Relaxed structures: arsenene on BiI3

In the stack, the two sheets are strained by up to about 3% to share a cell.

The stack (As26Bi6I18), relaxed in r2SCAN+rVV10:
50
Lattice="12.9809 0 0 -6.4904 11.2418 0 0 0 22.7209" pbc="T T F"
I -0.003 2.52 6.981
I 4.305 2.491 6.98
I 8.671 2.484 6.978
I -2.183 6.233 6.982
I 2.184 6.234 6.982
I 6.495 6.265 6.977
I -4.307 9.985 6.981
I -0.002 10.016 6.983
I 4.311 9.978 6.979
Bi 8.658 0.007 8.802
Bi -2.16 3.749 8.808
Bi 2.167 3.742 8.808
Bi 4.326 7.495 8.804
Bi 8.646 7.493 8.807
Bi -2.167 11.239 8.804
I 6.504 1.237 10.626
I 2.181 1.262 10.648
I 10.81 1.259 10.638
I -0.012 4.967 10.641
I 4.304 4.998 10.642
I 8.663 5.012 10.641
I 2.191 8.746 10.624
I 6.489 8.721 10.646
I -2.189 8.764 10.634
As 9.285 1.323 14.348
As -0.187 2.186 14.332
As 3.309 3.054 14.337
As 6.797 3.915 14.335
As -2.677 4.779 14.344
As 4.303 6.523 14.345
As 7.805 7.373 14.336
As 5.298 9.976 14.34
As -4.182 10.829 14.34
As 5.794 0.448 14.363
As 0.816 5.659 14.358
As -1.676 8.234 14.367
As 1.798 9.111 14.374
As 0.311 0.171 15.707
As 3.793 1.036 15.716
As 7.29 1.904 15.72
As 10.798 2.758 15.708
As 1.31 3.628 15.706
As 4.804 4.499 15.707
As 8.298 5.353 15.705
As -1.185 6.215 15.73
As 2.315 7.091 15.733
As 5.809 7.959 15.708
As -3.685 8.814 15.715
As -0.195 9.682 15.746
As 3.309 10.554 15.723
